Relaxed crystal structures

Rh2Ge3 (R-3c), relaxed in r2SCAN:
{"group": "R-3c", "cell": {"a": 5.989, "c": 17.114}, "sites": [["Rh", "12c", 0, 0, 0.1674], ["Ge", "18e", 0.348, 0, 0.25]]}

Ir2Pb3 (R-3c), relaxed in r2SCAN:
{"group": "R-3c", "cell": {"a": 6.874, "c": 17.667}, "sites": [["Ir", "12c", 0, 0, 0.1713], ["Pb", "18e", 0.3522, 0, 0.25]]}

Rh2Pb3 (R-3c), relaxed in r2SCAN:
{"group": "R-3c", "cell": {"a": 6.666, "c": 18.522}, "sites": [["Rh", "12c", 0, 0, 0.1705], ["Pb", "18e", 0.3479, 0, 0.25]]}

Ir2Si3 (R-3c), relaxed in r2SCAN:
{"group": "R-3c", "cell": {"a": 5.967, "c": 16.109}, "sites": [["Ir", "12c", 0, 0, 0.1639], ["Si", "18e", 0.3493, 0, 0.25]]}

IrSi (Pm-3m), relaxed in r2SCAN:
{"group": "Pm-3m", "cell": {"a": 2.983}, "sites": [["Ir", "1a", 0, 0, 0], ["Si", "1b", 0.5, 0.5, 0.5]]}
